Relaxed surfaces of V5W4S (Cmcm)

Miller indices refer to the conventional cell with roughly a = 3.1 Å, b = 29.9 Å, c = 6.2 Å. A slab's termination, or an adsorbate's site, needn't be the most stable one. Unless it was free, the lattice is the bulk crystal's, which may come from another functional.

A (010) slab (2 S, 10 V and 8 W atoms), relaxed in r2SCAN:
20
Lattice="3.0894 0 0 0 6.166 0 0 0 28.8427" pbc="T T F"
S 0 4.624 7.378
V 1.545 0.014 8.36
V 1.545 3.069 8.36
V 0 1.541 9.726
V 0 4.624 9.806
W 1.545 0.002 11.295
W 1.545 3.081 11.295
W 0 1.541 12.876
W 0 4.624 12.9
V 1.545 0 14.421
V 1.545 3.083 14.421
W 0 1.541 15.942
W 0 4.624 15.966
W 1.545 3.085 17.548
W 1.545 6.164 17.548
V 0 1.541 19.037
V 0 4.624 19.117
V 1.545 3.097 20.483
V 1.545 6.152 20.483
S 0 1.541 21.465

A (112) slab (10 S, 50 V and 40 W atoms), relaxed in r2SCAN:
100
Lattice="8.7291 0 0 1.0934 14.9925 0 0 0 24.4723" pbc="T T F"
S 1.182 8.209 7.245
V 7.758 9.32 7.638
V 5.447 10.681 7.65
V 1.139 10.63 7.651
W 3.288 12.094 7.703
W 7.653 12.122 7.68
V 3.325 9.13 7.846
W 1.102 13.666 7.772
W 5.455 13.684 7.779
V 2.181 0.165 7.926
V 6.545 0.162 7.922
W 4.357 1.675 7.986
W 8.728 1.651 7.993
W 2.176 3.227 8.119
W 6.553 3.213 8.144
S 4.436 7.045 8.241
V 4.355 4.661 8.301
V 8.728 4.67 8.281
V 2.159 6.229 8.402
V 6.578 6.091 8.686
S 7.674 7.959 9.546
V 5.459 8.817 9.506
V 1.139 8.83 9.594
V 7.668 10.408 9.724
V 3.282 10.402 9.756
W 1.097 11.913 9.839
W 5.467 11.906 9.825
W 3.279 13.478 9.939
W 7.643 13.477 9.929
V 0 0.004 10.042
V 4.362 0.005 10.042
W 2.177 1.526 10.148
W 6.546 1.522 10.155
W 4.35 3.093 10.28
W 8.736 3.097 10.275
V 2.186 4.599 10.386
V 6.545 4.58 10.42
V 4.39 6.133 10.493
V 8.735 6.118 10.483
S 2.192 7.03 10.595
S 5.453 7.817 11.71
V 3.268 8.692 11.777
V 7.651 8.68 11.78
V 1.087 10.208 11.901
V 5.465 10.236 11.889
W 3.275 11.721 12.014
W 7.639 11.724 12.01
W 1.09 13.314 12.128
W 5.456 13.316 12.128
V 3.271 14.834 12.236
V 7.636 14.834 12.236
W 4.359 1.361 12.344
W 8.722 1.359 12.345
W 2.174 2.954 12.458
W 6.539 2.951 12.462
V 8.713 4.439 12.583
V 4.362 4.467 12.572
V 2.181 5.983 12.695
V 6.527 5.995 12.693
S 8.725 6.858 12.762
S 3.257 7.645 13.877
V 1.059 8.542 13.979
V 5.443 8.557 13.989
V 3.263 10.076 14.086
V 7.633 10.095 14.052
W 1.099 11.582 14.192
W 5.442 11.578 14.198
W 3.272 13.149 14.324
W 7.632 13.153 14.318
V 1.087 14.67 14.431
V 5.448 14.671 14.431
W 2.17 1.197 14.533
W 6.535 1.198 14.543
W 4.352 2.762 14.633
W 8.711 2.769 14.647
V 2.166 4.273 14.717
V 6.509 4.266 14.748
V 4.31 5.845 14.878
S 6.504 6.716 14.926
V 8.719 5.858 14.967
V 7.6 8.584 15.786
V 3.29 8.445 16.07
S 1.013 7.63 16.231
V 1.094 10.014 16.171
V 5.45 10.004 16.191
W 7.625 11.462 16.328
W 3.273 11.448 16.354
W 1.092 13 16.487
W 5.45 13.024 16.479
V 3.268 14.51 16.546
V 2.124 5.545 16.626
V 7.633 14.513 16.55
W 4.347 1.009 16.701
W 8.723 0.99 16.694
W 2.161 2.581 16.769
W 6.525 2.553 16.793
V 4.31 4.044 16.821
V 8.731 3.994 16.823
V 6.42 5.354 16.834
S 4.267 6.466 17.228

A (111) slab (8 S, 40 V and 32 W atoms), relaxed in r2SCAN with the first 33 atoms held:
80
Lattice="6.8966 0 0 0.6919 15.0163 0 0 0 25.4818" pbc="T T F"
V 2.767 6.005 10.692
W 1.378 13.296 10.667
W 0.686 1.335 10.949
V 6.216 8.63 10.935
V 0.686 4.412 11.233
W 6.208 11.641 11.209
S 0.686 6.831 11.456
S 4.135 7.677 11.535
V 6.205 14.762 11.496
W 5.51 2.868 11.782
V 4.135 10.096 11.758
W 4.135 13.173 12.042
V 5.502 5.879 12.057
W 3.443 1.212 12.324
V 2.054 8.504 12.299
V 3.443 4.315 12.611
W 2.061 11.514 12.581
V 2.064 14.635 12.871
V 6.891 9.939 13.13
W 1.376 2.74 13.161
V 1.383 5.751 13.443
W 6.891 13.042 13.417
W 6.199 1.081 13.699
V 4.832 8.376 13.685
V 6.199 4.158 13.983
W 4.824 11.387 13.959
S 6.199 6.577 14.207
V 4.821 14.508 14.246
S 2.751 7.423 14.285
W 4.126 2.614 14.533
V 2.751 9.842 14.508
V 4.118 5.625 14.807
W 2.751 12.919 14.793
V 4.015 0.153 7.552
W 4.235 3.326 7.87
V 2.698 10.523 7.867
W 2.764 13.613 8.036
W 2.084 1.598 8.2
V 4.272 6.026 8.354
S 2.124 6.968 8.532
W 0.756 11.935 8.488
V 2.141 4.58 8.564
S 5.614 7.986 8.616
V 0.892 8.982 8.609
V 0.058 0.036 8.733
W 6.897 3.079 8.936
V 5.618 10.401 9.058
W 5.523 13.433 9.212
V 6.935 6.083 9.357
V 3.448 8.746 9.486
W 4.827 1.437 9.561
W 3.478 11.777 9.822
V 4.834 4.491 9.93
V 3.434 14.884 10.13
W 2.735 2.961 10.421
V 1.404 10.24 10.445
W 2.061 0.943 15.075
V 0.673 8.242 15.085
V 2.039 4.001 15.298
W 0.7 11.306 15.314
V 0.682 14.383 15.616
V 5.51 9.783 15.819
W 6.851 2.459 15.912
W 5.5 12.824 16.198
V 6.895 5.487 16.258
V 3.419 8.152 16.389
W 4.796 0.794 16.545
V 4.708 3.828 16.688
W 3.443 11.185 16.787
V 3.349 14.218 16.976
V 2.546 5.275 17.125
S 4.736 6.252 17.123
W 2.681 2.28 17.244
S 1.32 7.296 17.248
V 1.316 9.684 17.164
V 6.05 8.247 17.365
W 1.391 12.684 17.481
W 0.568 0.609 17.641
V 0.764 3.725 17.859
W 6.184 10.949 17.885

A (132) slab (10 S, 50 V and 40 W atoms), relaxed in r2SCAN:
100
Lattice="8.7291 0 0 3.2802 15.3068 0 0 0 26.283" pbc="T T F"
S 5.579 9.702 7.201
V 3.408 10.469 7.838
V 7.671 10.398 8.033
V 5.506 11.886 8.025
V 9.86 11.846 8.051
W 3.307 13.291 8.256
W 7.661 13.275 8.281
W 5.473 14.827 8.564
W 9.841 14.836 8.573
V 4.365 0.948 8.928
V 8.742 0.95 8.928
W 2.185 2.425 9.206
W 6.546 2.433 9.201
S 3.236 8.696 9.42
W 4.358 3.946 9.558
W 8.745 3.937 9.58
V 5.458 9.706 9.694
V 9.918 9.907 9.685
V 6.551 5.315 9.938
V 2.183 5.371 9.924
V 3.329 11.266 10.033
V 7.644 11.307 10.075
S 6.6 7.675 10.204
V 4.372 6.797 10.288
W 9.855 12.785 10.349
W 5.469 12.776 10.369
V 8.745 6.698 10.513
W 3.293 14.305 10.675
W 7.652 14.307 10.684
V 2.187 0.489 11.002
V 6.552 0.49 10.996
W 4.363 1.976 11.322
W 8.736 1.972 11.329
S 9.842 8.433 11.597
W 2.191 3.516 11.678
W 6.537 3.5 11.678
V 7.602 9.228 11.698
V 3.325 9.237 11.775
V 4.366 4.971 12.017
V 8.728 4.959 12.034
V 5.465 10.751 12.12
V 9.843 10.802 12.121
V 2.184 6.475 12.336
V 6.569 6.46 12.339
W 3.289 12.258 12.475
W 7.65 12.252 12.473
S 4.382 7.343 12.561
W 5.466 13.813 12.819
W 9.83 13.823 12.819
V 0 0 13.141
V 4.365 0 13.141
W 2.179 1.484 13.464
W 6.543 1.494 13.464
S 7.627 7.964 13.722
W 8.72 3.048 13.808
W 4.36 3.055 13.81
V 5.44 8.847 13.944
V 9.825 8.831 13.947
V 2.166 4.505 14.162
V 6.545 4.556 14.163
V 3.281 10.347 14.249
V 7.643 10.336 14.266
V 8.684 6.07 14.508
V 4.407 6.079 14.585
W 5.472 11.807 14.605
W 9.818 11.791 14.605
S 2.167 6.874 14.686
W 3.273 13.335 14.954
W 7.647 13.331 14.961
V 5.457 14.817 15.287
V 9.822 14.818 15.281
W 4.358 1 15.599
W 8.716 1.002 15.608
V 3.265 8.608 15.77
W 2.154 2.522 15.934
W 6.54 2.531 15.914
V 7.638 8.509 15.995
S 5.409 7.632 16.079
V 4.365 3.999 16.208
V 8.68 4.041 16.25
V 5.458 9.992 16.345
V 9.826 9.936 16.359
V 2.091 5.4 16.598
V 6.551 5.601 16.589
W 3.264 11.369 16.703
W 7.652 11.361 16.725
S 8.773 6.611 16.863
W 5.463 12.874 17.082
W 9.824 12.882 17.077
V 3.268 14.356 17.355
V 7.644 14.359 17.355
W 2.169 0.471 17.71
W 6.536 0.48 17.719
W 4.349 2.032 18.002
W 8.702 2.015 18.027
V 2.149 3.461 18.232
V 4.338 4.909 18.25
V 6.503 3.421 18.258
V 8.601 4.838 18.445
S 6.43 5.604 19.082

A (021) slab (4 S, 20 V and 16 W atoms), relaxed in r2SCAN with the first 15 atoms held:
40
Lattice="3.0894 0 0 -1.5447 16.1741 0 0 0 26.838" pbc="T T F"
W 0 14.652 11.41
S 0 5.542 11.832
W 1.545 9.752 11.767
W 0 0.549 12.227
W 0 11.815 12.58
V 1.545 6.96 12.928
V 1.545 2.538 13.07
V 1.545 13.824 13.419
V 0 8.935 13.768
V 0 4.513 13.91
W 0 15.832 14.258
W 1.545 10.924 14.611
S 1.545 5.931 15.006
W 0 1.721 15.071
W 0 12.995 15.428
V 1.545 0.226 7.606
V 1.545 11.528 7.875
V 0 2.022 8.37
W 0 13.37 8.54
W 1.545 8.389 9.064
S 1.545 3.671 9.229
W 1.545 15.479 9.356
W 0 10.579 9.693
V 1.545 5.91 10.101
V 1.545 1.361 10.248
V 1.545 12.613 10.572
V 0 7.791 10.924
V 0 3.406 11.073
V 1.545 8.076 15.777
V 1.545 3.673 15.923
V 1.545 15.057 16.284
V 0 10.122 16.594
V 0 5.545 16.71
W 1.545 0.941 17.178
W 1.545 12.192 17.475
S 0 7.794 17.603
W 0 2.945 17.799
W 0 14.376 18.092
V 1.545 9.456 18.494
V 0 11.213 19.235

A (130) slab (8 S, 40 V and 32 W atoms), relaxed in r2SCAN with the first 32 atoms held:
80
Lattice="6.166 0 0 0 15.6543 0 0 0 26.4455" pbc="T T F"
W 3.086 2.08 11.249
W 6.163 2.08 11.249
W 1.541 12.815 11.342
W 4.624 12.819 11.343
V 0.012 7.943 11.449
V 3.071 7.943 11.449
V 3.095 4.968 12.144
V 6.154 4.968 12.144
W 1.541 0.091 12.25
W 4.624 0.096 12.251
W 0.003 10.831 12.344
W 3.08 10.831 12.344
S 4.624 6.633 12.66
V 1.541 3.043 13.165
V 4.624 3.072 13.174
V 0 13.825 13.272
V 3.083 13.825 13.272
V 1.541 8.924 13.37
V 4.624 8.953 13.379
S 1.541 5.364 13.884
W 3.086 1.165 14.2
W 6.163 1.165 14.2
W 1.541 11.9 14.292
W 4.624 11.905 14.294
V 0.012 7.028 14.4
V 3.071 7.028 14.4
V 3.095 4.053 15.095
V 6.154 4.053 15.095
W 1.541 14.831 15.201
W 4.624 14.836 15.202
W 0.003 9.917 15.295
W 3.08 9.917 15.295
V 0.031 15.617 7.538
V 3.052 15.617 7.538
V 4.624 10.625 7.735
V 1.541 10.766 7.707
S 1.541 7.15 7.843
W 3.299 3.149 8.433
W 5.95 3.149 8.433
W 1.541 13.799 8.369
W 4.624 13.825 8.363
V 0.097 8.901 8.616
V 2.986 8.901 8.616
V 0.081 5.793 9.198
V 3.002 5.793 9.198
W 1.541 1.034 9.261
W 4.624 1.04 9.283
W 3.09 11.77 9.362
W 6.159 11.77 9.362
S 4.624 7.489 9.622
V 1.541 3.964 10.218
V 4.624 3.996 10.298
V 0.009 14.752 10.32
V 3.074 14.752 10.32
V 1.541 9.84 10.435
V 4.624 9.842 10.451
S 1.541 6.279 10.97
S 4.624 5.713 15.554
V 1.541 2.146 16.095
V 4.624 2.142 16.106
V 3.092 12.879 16.247
V 6.157 12.879 16.247
V 1.541 8.026 16.319
V 4.624 8.042 16.311
S 1.541 4.489 16.917
W 0.022 0.223 17.17
W 3.061 0.223 17.17
V 3.142 6.176 17.29
V 6.107 6.176 17.29
W 1.541 10.894 17.3
W 4.624 10.904 17.305
V 3.183 3.1 17.946
V 6.066 3.1 17.946
W 1.541 13.583 17.989
W 4.624 13.994 18.038
W 3.096 8.964 18.092
W 6.153 8.964 18.092
S 4.624 4.883 18.682
V 4.624 1.233 18.818
V 1.541 1.467 18.837

A (131) slab (8 S, 40 V and 32 W atoms), relaxed in r2SCAN with the first 33 atoms held:
80
Lattice="6.8966 0 0 2.0758 15.5161 0 0 0 25.5608" pbc="T T F"
V 6.919 7.777 10.843
W 2.774 15.331 10.781
W 7.597 13.602 11.017
V 4.838 6.114 11.093
V 5.53 11.954 11.278
W 2.765 4.496 11.36
V 3.471 10.317 11.547
W 0.698 2.771 11.6
S 4.838 8.455 11.742
V 5.524 1.106 11.855
S 1.39 9.274 11.969
W 5.53 14.957 12.11
V 2.757 7.411 12.163
V 7.594 5.774 12.432
W 3.463 13.232 12.35
V 8.286 11.615 12.617
W 5.527 4.127 12.694
W 3.454 2.398 12.93
V 6.205 9.952 12.867
V 1.384 0.738 13.186
W 8.286 14.593 13.442
V 5.535 7.04 13.505
W 6.213 12.864 13.678
V 3.454 5.376 13.755
V 4.146 11.217 13.94
W 1.381 3.759 14.022
V 2.087 9.58 14.209
W 6.21 2.034 14.262
S 3.454 7.717 14.403
V 4.14 0.369 14.517
S 6.902 8.536 14.63
V 1.373 6.674 14.825
W 4.146 14.22 14.772
W 1.454 5.674 7.579
W 6.239 3.969 7.711
V 4.235 2.326 7.991
W 2.149 0.656 8.271
V 6.284 6.769 8.528
V 1.544 8.209 8.533
W 2.183 14.481 8.481
W 4.122 5.24 8.631
V 7.006 12.818 8.765
W 2.073 3.502 8.916
S 6.287 9.111 8.88
V 6.887 1.868 9.181
S 2.878 10.09 9.172
V 5.047 11.079 9.224
W 4.836 0.178 9.407
V 4.184 8.104 9.535
W 4.874 13.962 9.672
V 2.076 6.428 9.833
V 2.786 12.387 9.947
W 6.878 4.828 10.035
V 7.598 10.655 10.143
W 4.823 3.126 10.261
V 2.756 1.464 10.499
V 6.173 4.969 15.019
W 2.061 12.532 15.006
W 4.091 3.341 15.347
V 6.924 10.908 15.309
V 4.899 9.333 15.465
W 2.038 1.64 15.649
V 8.959 15.489 15.856
W 6.88 13.875 16.144
V 4.098 6.154 16.211
W 4.818 12.209 16.346
V 1.935 4.526 16.377
W 6.802 2.941 16.646
V 2.709 10.648 16.597
V 3.149 8.473 16.729
W 4.756 1.223 16.797
V 7.493 8.887 16.834
V 6.584 5.865 17.074
V 4.734 15.093 17.064
S 1.826 6.714 17.323
W 2.658 13.401 17.309
V 4.836 4.18 17.521
S 5.334 7.83 17.531
W 7.422 11.668 17.564
V 5.334 10.191 17.697

A (031) slab (8 S, 40 V and 32 W atoms), relaxed in r2SCAN:
80
Lattice="3.0894 0 0 0 35.164 0 0 0 24.879" pbc="T T F"
V 0 14.317 7.517
V 1.545 32.029 7.616
W 1.545 5.216 7.828
W 0 22.795 7.794
V 1.545 16.245 7.986
W 0 7.285 8.07
W 1.545 24.883 8.097
S 0 1.167 8.172
V 0 33.9 8.197
V 1.545 9.406 8.53
S 0 18.029 8.571
V 0 26.988 8.592
W 0 11.484 8.921
W 1.545 29.05 8.994
V 1.545 2.64 9.104
V 0 20.386 9.155
W 1.545 13.681 9.385
W 0 31.252 9.445
V 0 4.753 9.722
V 1.545 22.379 9.722
V 0 15.873 9.927
V 1.545 33.397 10.05
W 1.545 6.843 10.232
W 0 24.432 10.257
V 0 0.414 10.424
V 1.545 18.062 10.426
W 0 9.003 10.63
W 1.545 26.562 10.703
S 1.545 20.286 10.905
V 1.545 11.095 11.074
V 0 28.646 11.147
S 1.545 1.97 11.306
W 0 13.208 11.564
W 1.545 30.745 11.642
V 1.545 4.243 11.795
V 0 21.831 11.825
W 1.545 15.387 11.994
W 0 32.916 12.079
V 0 6.374 12.321
V 1.545 23.912 12.387
V 0 17.481 12.492
V 1.545 35.019 12.558
W 1.545 8.477 12.8
W 0 26.007 12.885
V 0 1.987 13.084
V 1.545 19.562 13.054
W 0 10.648 13.237
W 1.545 28.186 13.315
S 0 4.26 13.573
V 1.545 12.747 13.732
V 0 30.298 13.805
S 0 21.107 13.974
W 0 14.832 14.176
W 1.545 32.39 14.249
V 1.545 5.815 14.455
V 0 23.331 14.453
W 1.545 16.962 14.622
W 0 34.55 14.647
V 0 7.997 14.829
V 1.545 25.52 14.952
V 1.545 1.476 15.157
V 0 19.014 15.156
W 1.545 10.141 15.434
W 0 27.713 15.494
V 1.545 21.008 15.724
V 0 3.59 15.775
W 0 12.343 15.885
W 1.545 29.909 15.958
V 1.545 14.405 16.287
S 1.545 23.365 16.308
V 0 31.987 16.349
S 1.545 5.062 16.707
V 1.545 7.493 16.682
W 0 16.51 16.782
W 1.545 34.109 16.809
V 0 25.148 16.893
W 0 1.014 17.051
W 1.545 18.598 17.085
V 0 9.365 17.263
V 1.545 27.076 17.362

A (150) slab (8 S, 40 V and 32 W atoms), relaxed in r2SCAN:
80
Lattice="6.166 0 0 0 16.8296 0 0 0 25.587" pbc="T T F"
W 3.101 9.857 7.642
W 6.148 9.857 7.642
S 1.541 14.001 7.664
V 4.624 0.664 8.107
V 1.541 0.839 8.099
W 1.541 7.817 8.082
W 4.624 7.812 8.098
V 0.004 5.732 8.727
V 3.079 5.732 8.727
V 0.108 15.64 8.677
V 2.975 15.64 8.677
V 0.069 12.464 8.801
V 3.014 12.464 8.801
W 1.541 3.686 9.282
W 4.624 3.689 9.279
S 4.624 14.077 9.42
V 1.541 10.458 9.518
V 4.624 10.477 9.523
W 3.087 1.532 9.906
W 6.162 1.532 9.906
W 3.086 8.422 10.202
W 6.163 8.422 10.202
S 1.541 12.624 10.603
V 1.541 16.266 10.62
V 4.624 16.256 10.635
W 1.541 6.307 10.794
W 4.624 6.31 10.796
V 3.084 14.168 11.297
V 6.165 14.168 11.297
V 3.085 4.261 11.401
V 6.164 4.261 11.401
V 0.002 11.135 11.553
V 3.081 11.135 11.553
W 1.541 2.209 12.053
W 4.624 2.206 12.06
V 1.541 9.05 12.255
V 4.624 9.076 12.278
S 4.624 12.692 12.258
W 0.001 0.077 12.659
W 3.082 0.077 12.659
W 3.084 7.012 12.929
W 6.165 7.012 12.929
S 1.541 11.227 13.329
V 1.541 14.843 13.309
V 4.624 14.869 13.332
W 1.541 4.883 13.527
W 4.624 4.88 13.534
V 3.085 12.783 14.034
V 6.164 12.783 14.034
V 0.002 2.828 14.186
V 3.081 2.828 14.186
V 0.001 9.75 14.29
V 3.082 9.75 14.29
W 1.541 0.779 14.791
W 4.624 0.782 14.793
V 1.541 7.663 14.952
V 4.624 7.653 14.967
S 4.624 11.294 14.984
W 0.003 15.496 15.385
W 3.08 15.496 15.385
W 0.004 5.556 15.681
W 3.079 5.556 15.681
V 1.541 13.441 16.064
V 4.624 13.461 16.069
S 1.541 9.841 16.167
W 1.541 3.4 16.308
W 4.624 3.403 16.305
V 3.152 11.454 16.786
V 6.097 11.454 16.786
V 3.087 1.357 16.86
V 6.162 1.357 16.86
V 3.191 8.279 16.91
V 6.058 8.279 16.91
V 4.624 6.25 17.488
V 1.541 6.425 17.48
W 1.541 16.107 17.489
W 4.624 16.101 17.505
S 4.624 9.918 17.923
W 0.018 14.062 17.945
W 3.065 14.062 17.945

A (011) slab (8 S, 40 V and 32 W atoms), relaxed in r2SCAN with the first 28 atoms held:
80
Lattice="3.0894 0 0 0 30.5344 0 0 0 26.8179" pbc="T T F"
W 1.545 2.434 11.59
V 1.545 9.856 11.621
W 0 17.706 11.589
V 0 25.128 11.645
V 0 7.279 12.177
W 0 14.701 12.209
V 1.545 22.541 12.153
W 1.545 29.963 12.209
W 0 4.316 12.779
V 0 11.674 12.833
W 1.545 19.582 12.773
V 1.545 26.911 12.839
S 0 9.295 13.323
V 0 1.245 13.409
V 1.545 16.512 13.409
S 0 23.73 13.495
V 1.545 6.113 13.979
W 1.545 13.443 14.045
V 0 21.351 13.985
W 0 28.709 14.039
W 1.545 3.061 14.608
W 0 18.324 14.609
V 0 25.746 14.641
V 1.545 10.483 14.664
W 1.545 0.056 15.228
V 0 7.897 15.173
W 0 15.319 15.229
V 1.545 23.169 15.197
V 0 0.047 7.547
S 0 22.606 7.467
V 1.545 4.941 8.146
W 1.545 12.184 8.146
W 0 27.245 8.114
V 0 20.362 8.151
W 1.545 1.748 8.537
W 0 16.969 8.739
V 0 24.656 8.662
V 1.545 9.437 8.885
W 0 14.029 9.108
V 1.545 21.961 9.137
W 1.545 29.309 9.145
V 0 6.584 9.202
W 0 3.669 9.708
W 1.545 18.944 9.714
V 0 11.083 9.85
V 1.545 26.339 9.847
S 1.545 23.961 10.33
V 0 0.605 10.388
V 1.545 15.869 10.358
S 1.545 7.822 10.502
V 1.545 5.446 10.979
W 1.545 12.857 11.025
V 0 20.72 10.972
W 0 28.101 11.036
W 0 4.925 15.794
V 0 12.276 15.822
W 1.545 20.182 15.785
V 1.545 27.592 15.852
S 1.545 25.198 16.325
V 1.545 17.145 16.429
V 0 1.911 16.461
S 1.545 9.07 16.477
V 1.545 6.686 16.988
V 0 21.967 16.963
W 1.545 14.044 17.102
W 0 29.387 17.111
V 0 26.455 17.626
W 1.545 3.766 17.711
V 1.545 11.061 17.668
W 0 18.947 17.674
V 1.545 23.6 17.977
W 1.545 0.839 18.092
V 0 8.396 18.119
W 0 15.965 18.272
V 0 12.719 18.626
W 0 5.625 18.694
W 1.545 20.934 18.667
V 1.545 28.04 18.69
S 0 10.426 19.328
V 1.545 17.641 19.286

A (130) slab (8 S, 40 V and 32 W atoms), relaxed in r2SCAN:
80
Lattice="6.166 0 0 0 15.6543 0 0 0 26.5436" pbc="T T F"
V 3.062 0.007 7.577
V 4.62 10.587 7.726
V 1.542 10.785 7.697
S 1.523 7.122 7.844
W 3.219 2.978 8.484
W 6.095 3.237 8.495
W 1.558 13.862 8.46
W 4.556 13.869 8.466
V 0.104 8.915 8.598
V 2.968 8.903 8.578
V 0.064 5.814 9.248
V 2.998 5.774 9.212
W 1.557 1.048 9.262
W 4.643 1.039 9.29
W 6.156 11.803 9.344
W 3.086 11.78 9.359
S 4.609 7.499 9.591
V 1.544 3.952 10.265
V 4.627 3.981 10.298
V 0.006 14.781 10.291
V 3.08 14.76 10.342
V 4.63 9.848 10.431
V 1.536 9.86 10.414
S 1.546 6.274 10.989
W 0.003 2.085 11.295
W 3.095 2.065 11.294
W 1.54 12.829 11.333
W 4.624 12.831 11.345
V 3.08 7.923 11.422
V 6.165 7.921 11.418
V 0.005 4.976 12.176
V 3.078 4.978 12.187
W 1.547 0.097 12.26
W 4.632 0.099 12.266
W 0.002 10.844 12.32
W 3.084 10.837 12.319
S 4.624 6.632 12.619
V 1.542 3.04 13.203
V 4.633 3.066 13.215
V 1.55 8.93 13.329
V 4.625 8.956 13.34
V 0.002 13.83 13.259
V 3.085 13.82 13.285
S 1.541 5.364 13.924
W 0.001 1.159 14.225
W 3.085 1.152 14.224
W 1.549 11.897 14.278
W 4.63 11.899 14.283
V 3.088 7.02 14.368
V 6.161 7.018 14.357
V 3.082 4.075 15.126
V 6.163 4.073 15.121
W 0.012 9.932 15.25
W 3.086 9.911 15.249
W 1.541 14.819 15.199
W 4.623 14.821 15.21
S 4.629 5.722 15.555
V 1.547 2.148 16.113
V 4.619 2.136 16.13
V 1.544 8.016 16.246
V 6.163 12.89 16.202
V 4.627 8.044 16.278
V 3.089 12.87 16.253
S 1.526 4.497 16.952
W 0.003 0.216 17.184
W 3.073 0.193 17.199
V 3.147 6.183 17.296
V 6.081 6.222 17.331
W 4.64 10.948 17.281
W 1.56 10.957 17.254
V 3.187 3.081 17.946
V 6.051 3.093 17.966
W 3.012 8.759 18.049
W 0.136 9.018 18.06
W 1.473 13.782 18.078
W 4.641 13.789 18.084
S 4.606 4.875 18.699
V 4.625 1.211 18.847
V 1.537 1.41 18.817
V 6.145 11.989 18.967
